Relaxed structures from a DFT study of Ag on Ir's site at the 1/2⟨110⟩ edge dislocation in Ir (Fm-3m)

They can include metastable forms and reference structures, such as a clean host or a free molecule. Learned potentials proposed many of the starting structures, and made any amorphous part.

The host alone in the dipole's cell (Ir744), relaxed in PBEsol:
744
Lattice="42.242 0 0 0.0701 26.5451 2.3458 0 0 9.383" pbc="T T T"
Ir 19.674 1.133 0.743
Ir 2.668 1.22 0.73
Ir 16.853 1.278 0.72
Ir 5.489 1.352 0.706
Ir 8.315 1.439 0.677
Ir 11.181 1.449 0.669
Ir 14.026 1.4 0.69
Ir 28.224 7.383 0.734
Ir 30.926 7.353 0.733
Ir 33.63 7.372 0.733
Ir 36.332 7.435 0.734
Ir 25.526 7.457 0.736
Ir 39.026 7.532 0.736
Ir 22.84 7.565 0.741
Ir 41.702 7.654 0.747
Ir 30.897 0.72 0.81
Ir 33.708 0.748 0.805
Ir 28.086 0.762 0.802
Ir 36.506 0.834 0.788
Ir 25.286 0.861 0.784
Ir 22.483 0.992 0.763
Ir 39.303 0.955 0.769
Ir 42.103 1.085 0.75
Ir 20.177 7.7 0.76
Ir 2.107 7.796 0.775
Ir 17.555 7.863 0.803
Ir 4.707 7.96 0.83
Ir 7.276 8.044 0.896
Ir 9.841 8.022 0.949
Ir 12.414 8.031 0.931
Ir 14.977 8.009 0.867
Ir 6.8 3.601 1.431
Ir 9.733 3.622 1.377
Ir 12.665 3.618 1.392
Ir 26.747 3.003 1.547
Ir 35.063 2.984 1.55
Ir 23.969 3.109 1.533
Ir 37.836 3.08 1.538
Ir 21.181 3.238 1.515
Ir 40.616 3.198 1.523
Ir 1.162 3.329 1.503
Ir 18.383 3.381 1.49
Ir 3.962 3.468 1.474
Ir 15.565 3.534 1.456
Ir 26.924 9.633 1.507
Ir 29.598 9.582 1.502
Ir 32.273 9.576 1.502
Ir 34.949 9.616 1.505
Ir 24.257 9.728 1.515
Ir 37.621 9.698 1.511
Ir 40.283 9.813 1.522
Ir 0.686 9.95 1.541
Ir 21.604 9.854 1.529
Ir 32.251 16.246 1.454
Ir 27.051 16.293 1.478
Ir 29.657 16.252 1.455
Ir 34.857 16.272 1.474
Ir 24.436 16.409 1.514
Ir 37.472 16.372 1.509
Ir 40.096 16.521 1.542
Ir 21.813 16.567 1.546
Ir 29.52 2.937 1.554
Ir 32.291 2.931 1.554
Ir 18.97 10.005 1.554
Ir 3.313 10.1 1.57
Ir 5.931 10.223 1.606
Ir 13.737 10.248 1.623
Ir 16.351 10.158 1.589
Ir 8.541 10.271 1.633
Ir 11.137 10.272 1.638
Ir 0.492 16.664 1.564
Ir 19.172 16.711 1.567
Ir 3.149 16.787 1.577
Ir 16.514 16.827 1.579
Ir 5.818 16.881 1.584
Ir 8.494 16.936 1.588
Ir 11.169 16.945 1.589
Ir 13.844 16.909 1.586
Ir 8.284 5.759 2.011
Ir 11.192 5.761 1.983
Ir 14.15 5.728 2.069
Ir 30.959 18.503 2.138
Ir 17.116 5.632 2.23
Ir 5.264 5.703 2.182
Ir 25.824 18.547 2.247
Ir 28.391 18.484 2.179
Ir 33.528 18.475 2.174
Ir 36.094 18.518 2.239
Ir 30.916 5.138 2.314
Ir 25.435 5.249 2.306
Ir 28.178 5.17 2.312
Ir 33.652 5.159 2.313
Ir 36.393 5.227 2.308
Ir 39.138 5.327 2.3
Ir 22.684 5.359 2.296
Ir 41.892 5.447 2.288
Ir 19.923 5.49 2.277
Ir 2.424 5.579 2.26
Ir 28.289 11.823 2.272
Ir 30.942 11.795 2.265
Ir 33.597 11.81 2.27
Ir 25.635 11.898 2.285
Ir 36.253 11.873 2.282
Ir 22.99 12.017 2.301
Ir 38.904 11.98 2.296
Ir 41.544 12.114 2.315
Ir 20.355 12.164 2.323
Ir 1.937 12.261 2.339
Ir 23.235 18.714 2.305
Ir 38.68 18.672 2.3
Ir 41.312 18.822 2.337
Ir 20.597 18.867 2.339
Ir 21.048 25.434 2.341
Ir 40.864 25.39 2.347
Ir 1.424 25.523 2.328
Ir 4.221 25.648 2.309
Ir 18.241 25.573 2.321
Ir 7.017 25.749 2.291
Ir 15.44 25.696 2.3
Ir 9.823 25.798 2.281
Ir 12.638 25.779 2.285
Ir 17.726 12.317 2.352
Ir 4.569 12.395 2.368
Ir 15.094 12.433 2.383
Ir 7.204 12.476 2.398
Ir 9.835 12.502 2.415
Ir 12.462 12.49 2.409
Ir 1.739 18.95 2.352
Ir 17.926 18.994 2.352
Ir 4.428 19.056 2.357
Ir 7.128 19.131 2.357
Ir 15.235 19.091 2.356
Ir 9.832 19.166 2.358
Ir 12.534 19.152 2.357
Ir 29.523 25.076 2.417
Ir 32.396 25.071 2.419
Ir 35.229 25.132 2.395
Ir 26.69 25.155 2.39
Ir 23.864 25.29 2.363
Ir 38.052 25.254 2.368
Ir 6.901 1.404 3.036
Ir 12.611 1.437 3.022
Ir 9.741 1.451 3.015
Ir 29.635 14.025 3.025
Ir 32.262 14.019 3.023
Ir 27.004 14.073 3.048
Ir 34.894 14.053 3.043
Ir 26.686 0.805 3.139
Ir 35.108 0.785 3.143
Ir 23.885 0.924 3.119
Ir 37.904 0.892 3.124
Ir 40.702 1.019 3.105
Ir 21.08 1.062 3.099
Ir 1.263 1.153 3.086
Ir 18.266 1.205 3.077
Ir 4.078 1.289 3.065
Ir 15.44 1.345 3.052
Ir 26.874 7.415 3.08
Ir 29.575 7.362 3.079
Ir 32.278 7.357 3.079
Ir 34.981 7.399 3.079
Ir 24.181 7.507 3.083
Ir 37.68 7.48 3.08
Ir 21.505 7.629 3.094
Ir 40.367 7.59 3.086
Ir 0.788 7.722 3.104
Ir 18.86 7.777 3.123
Ir 3.413 7.877 3.145
Ir 37.529 14.145 3.074
Ir 24.372 14.179 3.08
Ir 21.742 14.33 3.109
Ir 40.161 14.284 3.102
Ir 0.554 14.43 3.125
Ir 19.109 14.479 3.132
Ir 3.196 14.561 3.143
Ir 16.465 14.605 3.149
Ir 0.226 21.094 3.146
Ir 19.435 21.14 3.143
Ir 2.979 21.212 3.135
Ir 5.723 21.307 3.127
Ir 13.938 21.339 3.125
Ir 16.682 21.254 3.132
Ir 8.463 21.368 3.123
Ir 11.2 21.38 3.122
Ir 29.49 0.733 3.153
Ir 32.305 0.725 3.155
Ir 16.264 7.949 3.179
Ir 5.994 8.019 3.208
Ir 13.695 8.034 3.247
Ir 5.849 14.661 3.157
Ir 8.505 14.715 3.168
Ir 11.159 14.723 3.171
Ir 13.813 14.687 3.163
Ir 36.879 20.834 3.233
Ir 25.017 20.865 3.222
Ir 22.2 21.006 3.165
Ir 39.701 20.964 3.17
Ir 8.557 8.041 3.273
Ir 11.129 8.018 3.297
Ir 28.017 20.781 3.396
Ir 33.872 20.767 3.407
Ir 30.95 20.757 3.455
Ir 8.262 3.624 3.741
Ir 11.193 3.619 3.722
Ir 19.783 3.308 3.849
Ir 2.56 3.398 3.836
Ir 5.374 3.54 3.803
Ir 16.979 3.456 3.82
Ir 14.134 3.597 3.773
Ir 28.261 9.602 3.85
Ir 30.935 9.573 3.847
Ir 33.611 9.59 3.849
Ir 30.954 16.247 3.798
Ir 25.744 16.341 3.841
Ir 28.356 16.264 3.81
Ir 33.552 16.252 3.807
Ir 36.164 16.313 3.836
Ir 30.906 2.926 3.9
Ir 28.134 2.964 3.897
Ir 33.677 2.951 3.899
Ir 36.449 3.028 3.89
Ir 25.359 3.052 3.886
Ir 39.225 3.137 3.877
Ir 22.576 3.171 3.871
Ir 42.009 3.262 3.859
Ir 25.589 9.676 3.856
Ir 36.286 9.652 3.853
Ir 22.928 9.787 3.867
Ir 38.954 9.752 3.861
Ir 20.285 9.927 3.886
Ir 41.608 9.879 3.876
Ir 2.001 10.024 3.9
Ir 17.659 10.085 3.916
Ir 4.623 10.17 3.934
Ir 38.783 16.446 3.872
Ir 23.126 16.488 3.877
Ir 20.495 16.641 3.904
Ir 41.413 16.594 3.9
Ir 1.818 16.728 3.917
Ir 4.482 16.838 3.927
Ir 17.845 16.773 3.92
Ir 7.156 16.914 3.932
Ir 9.832 16.946 3.935
Ir 12.507 16.933 3.934
Ir 15.18 16.873 3.929
Ir 40.962 23.214 3.93
Ir 1.507 23.343 3.911
Ir 20.944 23.258 3.925
Ir 18.154 23.39 3.906
Ir 4.286 23.459 3.896
Ir 7.058 23.548 3.885
Ir 15.374 23.501 3.892
Ir 9.83 23.593 3.882
Ir 12.601 23.575 3.883
Ir 15.043 10.213 3.953
Ir 7.237 10.257 3.968
Ir 9.84 10.274 3.984
Ir 12.435 10.265 3.979
Ir 35.338 22.936 3.995
Ir 26.57 22.961 3.988
Ir 23.743 23.113 3.952
Ir 38.165 23.075 3.957
Ir 29.488 22.9 4.053
Ir 32.415 22.896 4.056
Ir 9.744 5.763 4.33
Ir 12.648 5.752 4.35
Ir 6.777 5.737 4.429
Ir 15.676 5.691 4.517
Ir 29.673 18.494 4.497
Ir 32.246 18.492 4.493
Ir 24.061 5.301 4.647
Ir 21.305 5.422 4.634
Ir 40.514 5.385 4.641
Ir 1.031 5.513 4.623
Ir 3.833 5.646 4.58
Ir 18.526 5.561 4.604
Ir 29.616 11.803 4.613
Ir 32.269 11.797 4.612
Ir 34.925 11.836 4.621
Ir 26.962 11.855 4.624
Ir 37.579 11.921 4.634
Ir 24.311 11.953 4.638
Ir 27.109 18.499 4.558
Ir 34.81 18.48 4.551
Ir 24.535 18.626 4.624
Ir 37.382 18.587 4.618
Ir 5.619 25.703 4.645
Ir 14.04 25.745 4.637
Ir 8.418 25.781 4.63
Ir 11.232 25.798 4.627
Ir 29.547 5.148 4.66
Ir 32.284 5.142 4.66
Ir 26.807 5.205 4.655
Ir 35.022 5.188 4.657
Ir 37.765 5.274 4.65
Ir 40.225 12.045 4.651
Ir 21.671 12.088 4.657
Ir 0.62 12.187 4.672
Ir 19.04 12.241 4.683
Ir 3.253 12.332 4.699
Ir 5.886 12.443 4.729
Ir 16.41 12.382 4.713
Ir 13.777 12.468 4.744
Ir 39.99 18.75 4.668
Ir 21.922 18.795 4.671
Ir 0.401 18.889 4.692
Ir 19.265 18.933 4.693
Ir 3.081 19.006 4.701
Ir 16.582 19.047 4.7
Ir 5.777 19.098 4.703
Ir 13.885 19.127 4.703
Ir 8.48 19.154 4.703
Ir 11.183 19.165 4.704
Ir 25.277 25.218 4.721
Ir 36.641 25.188 4.725
Ir 39.46 25.323 4.703
Ir 22.454 25.363 4.697
Ir 19.644 25.504 4.677
Ir 42.266 25.457 4.683
Ir 2.823 25.587 4.665
Ir 16.84 25.638 4.656
Ir 8.52 12.495 4.755
Ir 11.148 12.501 4.761
Ir 28.104 25.105 4.752
Ir 30.959 25.069 4.769
Ir 33.817 25.09 4.755
Ir 19.674 1.132 5.434
Ir 42.103 1.085 5.442
Ir 2.668 1.22 5.422
Ir 16.853 1.278 5.411
Ir 5.489 1.353 5.398
Ir 8.315 1.439 5.369
Ir 11.181 1.449 5.36
Ir 14.027 1.4 5.381
Ir 28.224 7.383 5.425
Ir 30.926 7.353 5.424
Ir 33.63 7.372 5.425
Ir 36.332 7.435 5.425
Ir 25.526 7.457 5.427
Ir 39.026 7.532 5.428
Ir 22.84 7.565 5.433
Ir 41.702 7.653 5.439
Ir 28.32 14.043 5.38
Ir 30.949 14.017 5.367
Ir 33.577 14.03 5.377
Ir 25.687 14.118 5.41
Ir 36.212 14.091 5.404
Ir 38.845 14.211 5.434
Ir 23.057 14.252 5.44
Ir 30.897 0.719 5.501
Ir 33.708 0.748 5.496
Ir 28.086 0.762 5.494
Ir 36.506 0.834 5.479
Ir 25.286 0.861 5.475
Ir 22.483 0.992 5.455
Ir 39.303 0.955 5.46
Ir 20.177 7.7 5.451
Ir 2.106 7.796 5.467
Ir 17.555 7.863 5.494
Ir 4.706 7.96 5.521
Ir 20.427 14.406 5.467
Ir 41.478 14.357 5.46
Ir 1.874 14.498 5.481
Ir 17.789 14.546 5.487
Ir 4.521 14.617 5.496
Ir 7.177 14.694 5.509
Ir 9.832 14.725 5.517
Ir 12.485 14.711 5.514
Ir 15.139 14.652 5.502
Ir 23.603 20.935 5.532
Ir 38.296 20.897 5.538
Ir 41.089 21.03 5.5
Ir 20.814 21.075 5.497
Ir 1.604 21.155 5.486
Ir 18.057 21.2 5.483
Ir 4.352 21.263 5.476
Ir 7.094 21.343 5.47
Ir 15.309 21.301 5.474
Ir 9.832 21.38 5.468
Ir 12.568 21.366 5.469
Ir 7.276 8.044 5.588
Ir 9.841 8.022 5.641
Ir 12.414 8.031 5.622
Ir 14.977 8.009 5.559
Ir 26.485 20.815 5.643
Ir 35.393 20.793 5.664
Ir 29.5 20.763 5.789
Ir 32.4 20.757 5.792
Ir 15.564 3.534 6.148
Ir 6.8 3.602 6.122
Ir 9.733 3.622 6.068
Ir 12.665 3.618 6.084
Ir 32.252 16.246 6.145
Ir 29.657 16.252 6.147
Ir 29.52 2.937 6.245
Ir 32.291 2.931 6.246
Ir 26.747 3.003 6.238
Ir 35.063 2.984 6.241
Ir 23.969 3.109 6.225
Ir 37.836 3.08 6.229
Ir 21.181 3.238 6.207
Ir 40.616 3.198 6.214
Ir 1.162 3.329 6.194
Ir 18.384 3.381 6.181
Ir 3.962 3.468 6.166
Ir 26.924 9.633 6.198
Ir 29.598 9.582 6.194
Ir 32.273 9.576 6.193
Ir 34.949 9.616 6.197
Ir 24.257 9.727 6.206
Ir 37.621 9.698 6.203
Ir 40.283 9.813 6.213
Ir 0.686 9.95 6.232
Ir 21.604 9.854 6.221
Ir 18.97 10.005 6.245
Ir 27.051 16.293 6.169
Ir 34.857 16.272 6.165
Ir 24.436 16.409 6.206
Ir 37.472 16.372 6.2
Ir 40.096 16.521 6.233
Ir 21.813 16.567 6.238
Ir 2.897 23.403 6.249
Ir 16.763 23.449 6.244
Ir 5.673 23.508 6.236
Ir 13.988 23.544 6.232
Ir 8.444 23.577 6.228
Ir 11.215 23.592 6.228
Ir 3.313 10.1 6.262
Ir 5.931 10.223 6.298
Ir 13.737 10.248 6.314
Ir 16.351 10.158 6.28
Ir 8.541 10.271 6.324
Ir 11.137 10.272 6.33
Ir 0.492 16.664 6.255
Ir 19.172 16.71 6.259
Ir 3.149 16.787 6.269
Ir 16.514 16.827 6.271
Ir 5.818 16.881 6.276
Ir 8.494 16.936 6.28
Ir 11.169 16.945 6.281
Ir 13.844 16.909 6.277
Ir 25.15 23.038 6.314
Ir 36.757 23.004 6.319
Ir 39.565 23.145 6.288
Ir 22.343 23.187 6.283
Ir 0.115 23.28 6.265
Ir 19.548 23.326 6.261
Ir 28.011 22.911 6.367
Ir 30.954 22.9 6.407
Ir 33.889 22.899 6.375
Ir 8.284 5.759 6.702
Ir 11.192 5.761 6.675
Ir 14.15 5.728 6.76
Ir 30.959 18.503 6.829
Ir 17.116 5.632 6.922
Ir 5.263 5.703 6.873
Ir 25.824 18.547 6.938
Ir 28.391 18.484 6.87
Ir 33.528 18.475 6.865
Ir 36.094 18.518 6.931
Ir 30.916 5.138 7.006
Ir 25.435 5.249 6.998
Ir 28.178 5.17 7.004
Ir 33.652 5.159 7.005
Ir 36.393 5.227 7
Ir 39.138 5.327 6.992
Ir 22.684 5.359 6.987
Ir 41.892 5.447 6.98
Ir 19.923 5.49 6.968
Ir 2.424 5.579 6.952
Ir 28.289 11.823 6.963
Ir 30.942 11.795 6.957
Ir 33.597 11.81 6.962
Ir 25.635 11.898 6.976
Ir 36.253 11.873 6.973
Ir 22.99 12.017 6.993
Ir 38.904 11.98 6.988
Ir 41.544 12.114 7.006
Ir 20.355 12.164 7.015
Ir 1.936 12.261 7.031
Ir 17.726 12.317 7.043
Ir 23.235 18.714 6.997
Ir 38.68 18.671 6.992
Ir 41.312 18.822 7.028
Ir 20.597 18.867 7.03
Ir 1.739 18.95 7.044
Ir 17.926 18.994 7.044
Ir 4.428 19.056 7.048
Ir 7.128 19.131 7.049
Ir 15.235 19.091 7.048
Ir 9.832 19.166 7.049
Ir 12.534 19.152 7.049
Ir 21.048 25.434 7.032
Ir 40.864 25.39 7.038
Ir 1.424 25.523 7.02
Ir 4.221 25.648 7.001
Ir 18.241 25.573 7.012
Ir 7.017 25.749 6.982
Ir 15.441 25.696 6.992
Ir 9.823 25.798 6.973
Ir 12.638 25.779 6.976
Ir 4.569 12.395 7.059
Ir 15.094 12.433 7.075
Ir 7.204 12.476 7.089
Ir 9.835 12.503 7.106
Ir 12.462 12.49 7.101
Ir 29.523 25.076 7.109
Ir 32.396 25.071 7.111
Ir 35.229 25.132 7.086
Ir 26.691 25.154 7.082
Ir 23.864 25.29 7.055
Ir 38.052 25.254 7.059
Ir 15.44 1.345 7.743
Ir 6.901 1.405 7.728
Ir 12.611 1.436 7.714
Ir 9.741 1.451 7.706
Ir 29.635 14.025 7.716
Ir 32.262 14.019 7.715
Ir 27.004 14.073 7.739
Ir 34.894 14.053 7.735
Ir 29.49 0.732 7.845
Ir 32.305 0.726 7.846
Ir 26.685 0.806 7.831
Ir 35.108 0.785 7.834
Ir 23.885 0.924 7.811
Ir 37.904 0.892 7.816
Ir 40.702 1.019 7.797
Ir 21.08 1.062 7.79
Ir 1.264 1.153 7.778
Ir 18.266 1.205 7.769
Ir 4.078 1.289 7.756
Ir 26.874 7.415 7.771
Ir 29.575 7.362 7.77
Ir 32.278 7.357 7.77
Ir 34.981 7.399 7.771
Ir 24.181 7.507 7.775
Ir 37.68 7.48 7.772
Ir 21.505 7.629 7.786
Ir 40.367 7.59 7.777
Ir 0.788 7.722 7.796
Ir 18.86 7.777 7.815
Ir 3.413 7.877 7.837
Ir 37.529 14.145 7.765
Ir 24.372 14.179 7.771
Ir 21.742 14.33 7.8
Ir 40.161 14.284 7.794
Ir 0.554 14.43 7.817
Ir 19.109 14.479 7.824
Ir 3.196 14.561 7.835
Ir 16.465 14.605 7.841
Ir 5.849 14.661 7.848
Ir 0.226 21.094 7.837
Ir 19.435 21.14 7.835
Ir 2.979 21.212 7.826
Ir 5.723 21.307 7.819
Ir 13.938 21.339 7.817
Ir 16.682 21.254 7.823
Ir 8.463 21.368 7.815
Ir 11.2 21.38 7.814
Ir 16.264 7.949 7.87
Ir 5.994 8.019 7.9
Ir 13.695 8.034 7.938
Ir 8.505 14.715 7.859
Ir 11.159 14.723 7.863
Ir 13.813 14.687 7.854
Ir 36.879 20.834 7.925
Ir 25.017 20.865 7.913
Ir 22.2 21.006 7.857
Ir 39.701 20.964 7.861
Ir 8.558 8.041 7.964
Ir 11.129 8.018 7.988
Ir 28.017 20.781 8.087
Ir 30.95 20.757 8.146
Ir 33.872 20.767 8.098
Ir 8.262 3.624 8.433
Ir 11.194 3.619 8.413
Ir 19.783 3.308 8.541
Ir 2.56 3.398 8.527
Ir 5.374 3.54 8.494
Ir 16.979 3.456 8.511
Ir 14.134 3.597 8.465
Ir 28.261 9.602 8.541
Ir 30.935 9.573 8.539
Ir 33.611 9.59 8.54
Ir 25.589 9.676 8.547
Ir 36.286 9.652 8.545
Ir 30.954 16.247 8.489
Ir 25.744 16.341 8.533
Ir 28.356 16.264 8.501
Ir 33.552 16.252 8.498
Ir 36.164 16.313 8.528
Ir 30.906 2.926 8.592
Ir 28.134 2.964 8.589
Ir 33.677 2.951 8.59
Ir 36.449 3.028 8.581
Ir 25.359 3.052 8.578
Ir 39.225 3.137 8.568
Ir 22.576 3.171 8.562
Ir 42.009 3.262 8.551
Ir 22.928 9.787 8.558
Ir 38.954 9.752 8.553
Ir 20.285 9.927 8.577
Ir 41.608 9.879 8.567
Ir 2.001 10.024 8.591
Ir 17.659 10.085 8.608
Ir 4.623 10.17 8.625
Ir 15.043 10.213 8.644
Ir 38.783 16.446 8.563
Ir 23.126 16.488 8.569
Ir 20.495 16.641 8.595
Ir 41.413 16.594 8.591
Ir 1.818 16.728 8.609
Ir 4.482 16.838 8.618
Ir 17.845 16.773 8.611
Ir 7.156 16.914 8.624
Ir 9.832 16.946 8.627
Ir 12.507 16.933 8.625
Ir 15.18 16.873 8.62
Ir 23.743 23.113 8.644
Ir 38.165 23.075 8.648
Ir 40.962 23.214 8.621
Ir 1.507 23.343 8.602
Ir 20.944 23.258 8.617
Ir 18.154 23.39 8.597
Ir 4.286 23.459 8.588
Ir 7.058 23.548 8.577
Ir 15.374 23.501 8.583
Ir 9.83 23.593 8.573
Ir 12.601 23.575 8.575
Ir 7.237 10.257 8.659
Ir 9.84 10.274 8.675
Ir 12.435 10.265 8.67
Ir 29.487 22.9 8.744
Ir 32.415 22.896 8.747
Ir 35.338 22.936 8.687
Ir 26.57 22.961 8.68
Ir 9.744 5.764 9.022
Ir 12.648 5.752 9.041
Ir 6.776 5.737 9.122
Ir 15.676 5.691 9.209
Ir 27.109 18.498 9.249
Ir 29.673 18.494 9.189
Ir 32.246 18.492 9.184
Ir 34.81 18.48 9.243
Ir 26.807 5.205 9.347
Ir 35.022 5.188 9.348
Ir 24.061 5.301 9.339
Ir 37.765 5.274 9.342
Ir 21.305 5.422 9.326
Ir 40.515 5.385 9.332
Ir 1.031 5.513 9.315
Ir 3.833 5.646 9.271
Ir 18.526 5.561 9.295
Ir 29.616 11.803 9.304
Ir 32.269 11.797 9.303
Ir 34.925 11.836 9.313
Ir 26.962 11.855 9.315
Ir 37.579 11.921 9.326
Ir 24.311 11.953 9.33
Ir 40.225 12.045 9.342
Ir 21.671 12.088 9.349
Ir 24.535 18.626 9.315
Ir 37.382 18.587 9.309
Ir 16.84 25.638 9.348
Ir 5.619 25.704 9.337
Ir 14.04 25.745 9.329
Ir 8.418 25.781 9.322
Ir 11.232 25.798 9.319
Ir 29.547 5.148 9.351
Ir 32.284 5.142 9.351
Ir 0.62 12.187 9.363
Ir 19.04 12.241 9.374
Ir 3.253 12.332 9.39
Ir 5.886 12.443 9.421
Ir 16.41 12.382 9.404
Ir 8.52 12.495 9.446
Ir 13.777 12.468 9.436
Ir 39.99 18.75 9.359
Ir 21.922 18.795 9.363
Ir 0.401 18.889 9.384
Ir 19.265 18.933 9.385
Ir 3.081 19.006 9.393
Ir 16.582 19.046 9.392
Ir 5.777 19.098 9.394
Ir 13.885 19.127 9.394
Ir 8.48 19.154 9.395
Ir 11.183 19.165 9.395
Ir 28.104 25.105 9.443
Ir 33.817 25.09 9.447
Ir 25.277 25.217 9.412
Ir 36.641 25.188 9.417
Ir 39.46 25.323 9.394
Ir 22.454 25.363 9.389
Ir 19.644 25.504 9.368
Ir 42.266 25.457 9.375
Ir 2.823 25.587 9.356
Ir 11.148 12.501 9.452
Ir 30.959 25.069 9.46
Ir 28.32 14.043 10.071
Ir 30.949 14.017 10.058
Ir 33.577 14.03 10.068
Ir 25.687 14.118 10.101
Ir 36.212 14.091 10.096
Ir 38.845 14.211 10.126
Ir 23.057 14.252 10.132
Ir 20.427 14.406 10.159
Ir 41.478 14.357 10.152
Ir 1.874 14.498 10.172
Ir 17.789 14.546 10.178
Ir 4.521 14.617 10.188
Ir 7.177 14.694 10.2
Ir 9.832 14.725 10.208
Ir 12.485 14.711 10.205
Ir 15.139 14.652 10.194
Ir 23.603 20.935 10.224
Ir 38.296 20.897 10.229
Ir 41.089 21.03 10.192
Ir 20.814 21.075 10.189
Ir 1.604 21.155 10.177
Ir 18.057 21.2 10.174
Ir 4.352 21.263 10.168
Ir 7.094 21.343 10.162
Ir 15.309 21.301 10.165
Ir 9.832 21.381 10.159
Ir 12.568 21.366 10.161
Ir 26.485 20.814 10.334
Ir 35.392 20.793 10.355
Ir 29.5 20.763 10.48
Ir 32.401 20.757 10.484
Ir 2.897 23.403 10.94
Ir 16.763 23.449 10.936
Ir 5.673 23.508 10.928
Ir 13.988 23.544 10.924
Ir 8.444 23.577 10.92
Ir 11.215 23.592 10.919
Ir 25.15 23.037 11.006
Ir 36.757 23.004 11.011
Ir 39.565 23.145 10.979
Ir 22.343 23.187 10.975
Ir 0.115 23.28 10.957
Ir 19.548 23.326 10.952
Ir 28.011 22.911 11.058
Ir 30.954 22.9 11.099
Ir 33.889 22.899 11.067
